Relaxed structures: Im-3m K(110) on P63/mmc MoS2(0001)

3 cells of K(110) on 7 of MoS2(0001), with [001] along [1-100]; the film is strained by +3.7% and −1.2% in the plane and −1.5% along its normal. The learned potential PET-MAD placed the film on the substrate, for up to three pairs of terminations. DFT then relaxed up to 6 Å on each side of the interface, with the rest of the substrate held and the rest of the film rigid, and the same atoms of each slab alone.

The strained slab of Im-3m K(110) alone (K12), relaxed in r2SCAN+rVV10:
12
Lattice="0 5.4989 0 -11.1117 -2.7494 0 0 0 25.6" pbc="T T F"
K -9.398 0.544 7.309
K -1.995 0.554 7.311
K -5.711 3.315 7.288
K -9.724 -2.188 10.963
K -6.011 0.567 10.955
K -2.316 3.313 10.964
K -9.686 0.563 14.624
K -2.278 0.563 14.624
K -5.982 3.312 14.624
K -9.685 -2.188 18.312
K -5.981 0.562 18.312
K -2.277 3.311 18.312
